Relaxed point defects in Ge2TeSe (Pm)

Each is one defect in a periodic cell, named by the atoms that it adds and removes. Nearby atoms may have rearranged, and its site needn't be the most stable one. Unless it was free, the lattice is the bulk crystal's, which may come from another functional.

As in place of one Se atom (AsGe24Se11Te12, charge -1), relaxed in r2SCAN+rVV10:
48
Lattice="4.7294 -8.0892 -5.8856 4.7294 8.0892 -5.8856 3.3687 0 11.7906" pbc="T T T"
Te 8.935 -0.053 -8.769
Ge 4.81 -7.98 -5.894
Ge 4.869 -4.056 -5.907
Ge 8.975 0.041 -5.884
Se 6.491 -2.113 -5.749
Se 6.314 2.069 -5.675
Ge 6.557 -6.101 -3.232
Ge 6.502 -2.032 -3.194
Ge 6.457 2.043 -3.102
Ge 6.523 6.053 -3.136
Te 4.227 -4.134 -2.846
Te 8.45 -4.077 -2.804
Te 4.194 -0.058 -2.787
Te 8.428 -0.034 -2.837
Te 4.148 4.028 -2.843
Te 8.474 3.978 -2.832
Ge 4.334 -4.049 0.011
Ge 8.465 0.124 0.035
Ge 4.015 0.391 0.046
Ge 8.53 4.083 0.029
Ge 4.115 4.191 0.04
Ge 8.318 -3.786 0.064
Se 6.114 -2.218 0.14
As 1.853 1.944 0.102
Se 5.991 -6.156 0.199
Se 1.712 -2.071 0.179
Se 10.107 -1.973 0.219
Se 10.239 1.99 0.202
Se 5.874 2.086 0.205
Se 5.924 6.076 0.195
Ge 6.059 -2.057 2.71
Ge 6.051 -6.114 2.765
Ge 10.27 -1.978 2.802
Ge 10.332 2.012 2.774
Ge 5.995 2.066 2.778
Ge 6.024 6.076 2.763
Te 3.782 -0.097 3.025
Te 7.996 4.015 3.042
Te 8.038 -4.133 3.055
Te 7.956 -0.025 3.083
Ge 3.882 0.004 5.909
Ge 8.029 4.171 5.924
Ge 7.898 0.224 5.951
Se 5.631 1.842 6.047
Se 5.545 -2.124 6.086
Ge 5.602 1.999 8.645
Ge 5.611 -2.06 8.666
Te 3.301 -0.077 8.912

Ga in place of one Ge atom (GaGe23Se12Te12, charge +1), relaxed in r2SCAN+rVV10:
48
Lattice="4.7294 -8.0892 -5.8856 4.7294 8.0892 -5.8856 3.3687 0 11.7906" pbc="T T T"
Te 8.883 -0.037 -9.231
Ge 4.71 -3.972 -5.835
Ge 9.017 0.1 -5.806
Se 6.37 -2.071 -5.679
Se 6.352 2.024 -5.733
Ge 6.442 2.037 -3.163
Ge 6.583 -6.043 -3.062
Ge 6.452 -2.047 -3.126
Ge 6.496 6.049 -3.084
Te 8.396 -0.043 -2.978
Te 4.166 -4.133 -2.843
Te 8.482 -4.059 -2.836
Te 4.178 -0.058 -2.797
Te 4.175 4.019 -2.792
Te 8.422 4.001 -2.82
Ge 4.272 -4.008 0.047
Ge 8.469 -4.006 0.045
Ga 0.455 0.003 0.041
Ge 4.276 0.087 0.026
Ge 8.439 0.101 -0.001
Ge 8.467 4.103 0.024
Se 10.113 2.03 0.14
Ge 4.259 4.171 0.066
Se 1.816 -2.128 0.185
Se 5.982 -2.099 0.21
Se 10.144 -2.062 0.18
Se 1.863 2.032 0.22
Se 5.974 2.019 0.183
Se 5.991 6.134 0.25
Se 5.978 -6.112 0.299
Ge 10.305 -2.026 2.722
Ge 10.287 2.006 2.685
Ge 6.04 -2.053 2.772
Ge 6.009 2.03 2.768
Ge 6.038 -6.021 2.873
Ge 6.042 6.068 2.856
Te 8.022 -4.083 3.046
Te 7.972 -0.039 3.032
Te 7.97 4.01 3.092
Te 3.746 -0.063 3.155
Ge 3.849 -0.006 5.942
Ge 7.986 0.117 5.908
Ge 8.051 4.097 5.923
Se 5.52 -2.088 6.131
Se 5.568 1.953 6.071
Ge 5.586 -2.055 8.718
Ge 5.606 2.022 8.662
Te 3.254 -0.006 9.206

Ga in place of one Ge atom (GaGe47Se24Te24, charge -1), relaxed in r2SCAN+rVV10:
96
Lattice="3.3687 -8.0892 11.7906 -3.3687 -8.0892 -11.7906 9.4588 0 -11.7713" pbc="T T T"
Te 5.533 -8.094 -20.518
Ge 5.618 -8.093 -17.689
Se 7.3 -10.119 -17.513
Se 7.299 -6.073 -17.514
Ge 3.164 -10.117 -14.904
Ge 7.431 -10.122 -14.911
Ge 3.165 -6.07 -14.903
Ge 7.432 -6.068 -14.911
Te 0.778 -8.093 -14.641
Te 5.053 -8.094 -14.62
Ge 5.178 -12.151 -11.775
Ge 0.883 -8.083 -11.792
Ge 5.165 -8.089 -11.778
Ge 5.18 -4.028 -11.775
Se 6.85 -14.163 -11.619
Se 2.553 -10.102 -11.625
Se 6.836 -10.112 -11.618
Se 2.56 -6.081 -11.625
Se 6.839 -6.077 -11.618
Se 6.851 -2.021 -11.619
Ge -1.554 -10.15 -9.08
Ge -1.556 -6.043 -9.08
Ge 6.995 -14.169 -9.015
Ge 2.7 -10.111 -9.02
Ge 6.98 -10.12 -9.024
Ge 2.701 -6.077 -9.019
Ge 6.984 -6.07 -9.022
Ge 6.993 -2.017 -9.018
Te 0.318 -8.094 -8.757
Te 4.603 -12.132 -8.734
Te 8.89 -12.139 -8.742
Te 4.601 -8.093 -8.732
Te 8.884 -8.096 -8.745
Te 4.606 -4.061 -8.733
Te 8.888 -4.05 -8.745
Ge 0.464 -12.144 -5.897
Ge 4.736 -12.139 -5.89
Ge 9.01 -12.14 -5.898
Ge 0.453 -8.092 -5.913
Ge 4.731 -8.093 -5.883
Ge 9.013 -8.094 -5.904
Ge 0.464 -4.041 -5.898
Ge 4.737 -4.048 -5.891
Ge 9.008 -4.045 -5.9
Ge 4.742 -0.003 -5.892
Se 10.682 -10.121 -5.752
Se 10.681 -6.071 -5.756
Se 2.129 -14.164 -5.731
Se 6.409 -14.164 -5.725
Se 2.127 -10.116 -5.745
Se 6.401 -10.118 -5.726
Se 2.127 -6.076 -5.744
Se 6.401 -6.074 -5.725
Se 2.129 -2.027 -5.733
Se 6.408 -2.027 -5.724
Ge 2.254 -14.159 -3.124
Ge 2.258 -10.115 -3.133
Ge 6.535 -10.117 -3.114
Ge 10.826 -10.101 -3.142
Ge 2.258 -6.076 -3.132
Ge 6.534 -6.072 -3.112
Ge 10.822 -6.088 -3.146
Ge 2.253 -2.029 -3.124
Te -0.123 -12.14 -2.867
Te 4.147 -12.138 -2.851
Te -0.132 -8.095 -2.869
Te -0.122 -4.05 -2.867
Te 4.146 -4.049 -2.851
Te 8.429 -12.141 -2.839
Te 4.15 -8.094 -2.847
Te 8.431 -8.094 -2.846
Te 8.426 -4.046 -2.841
Ge 4.244 -12.153 0
Ge 0.059 -12.139 -0.012
Ge 0.022 -8.097 -0.026
Ge 4.31 -8.088 0.015
Ge 8.539 -8.085 0.009
Ga 12.732 -8.097 0.044
Ge 0.056 -4.053 -0.012
Ge 4.23 -4.009 0
Se 1.722 -14.087 0.142
Se 1.71 -10.098 0.139
Se 1.704 -6.099 0.138
Se 1.728 -2.115 0.142
Se 5.961 -10.124 0.159
Se 5.958 -6.065 0.157
Ge 1.825 -10.103 2.748
Ge 1.824 -6.088 2.749
Ge 6.088 -6.076 2.749
Ge 6.091 -10.117 2.757
Te 3.72 -12.125 3.045
Te 3.718 -8.095 3.04
Te 3.721 -4.068 3.047
Te 7.993 -8.096 3.053
Ge 3.816 -8.093 5.931
Te 3.247 -8.094 8.903

One Te vacancy (Ge32Se16Te15), relaxed in r2SCAN+rVV10:
63
Lattice="-0.9071 0 11.7841 8.0981 -8.0892 5.9049 8.0981 8.0892 5.9049" pbc="T T T"
Ge 2.086 -1.492 2.559
Ge 2.086 1.492 2.559
Ge 3.814 -3.996 5.906
Ge 8.09 -4.038 5.94
Ge 8.112 0 5.918
Ge 3.814 3.996 5.906
Ge 8.09 4.038 5.94
Ge 3.91 0 5.98
Se 5.56 -2.019 6.172
Se 5.56 2.019 6.172
Ge 9.856 -2.081 8.687
Te 3.279 0 8.718
Ge 9.856 2.081 8.687
Ge 5.67 -2.076 8.764
Ge 5.67 2.076 8.764
Te 11.744 -4.195 8.961
Te 7.568 -4.099 8.977
Te 7.578 0 9.009
Te 11.768 0 8.984
Te 7.568 4.099 8.977
Te 11.744 4.195 8.961
Ge 3.341 -4.009 11.814
Ge 7.611 -4.038 11.798
Ge 7.651 0 11.814
Ge 11.88 0 11.791
Ge 3.341 4.009 11.814
Ge 7.611 4.038 11.798
Se 9.261 -6.046 11.96
Se 4.959 -1.972 12.029
Se 9.332 -2.035 11.988
Se 13.571 -2.037 11.972
Ge 3.137 0 12.02
Se 4.959 1.972 12.029
Se 9.332 2.035 11.988
Se 13.571 2.037 11.972
Se 9.261 6.046 11.96
Ge 9.403 -6.096 14.512
Ge 9.403 6.096 14.512
Ge 5.124 -2.003 14.602
Ge 9.396 -2.021 14.576
Ge 13.647 -2.033 14.552
Ge 5.124 2.003 14.602
Ge 9.396 2.021 14.576
Ge 13.647 2.033 14.552
Te 15.586 0 14.845
Te 11.328 -4.063 14.862
Te 7.008 -4.005 14.885
Te 7.122 0 14.892
Te 11.336 0 14.879
Te 7.008 4.005 14.885
Te 11.328 4.063 14.862
Ge 11.454 0 17.694
Ge 15.685 0 17.674
Se 8.841 -6.112 17.805
Se 8.841 6.112 17.805
Se 8.877 -2.051 17.888
Se 13.119 -2.046 17.878
Se 13.119 2.046 17.878
Se 8.877 2.051 17.888
Ge 13.132 -2.064 20.464
Ge 13.132 2.064 20.464
Te 15.052 0 20.727
Ge 15.198 0 23.515
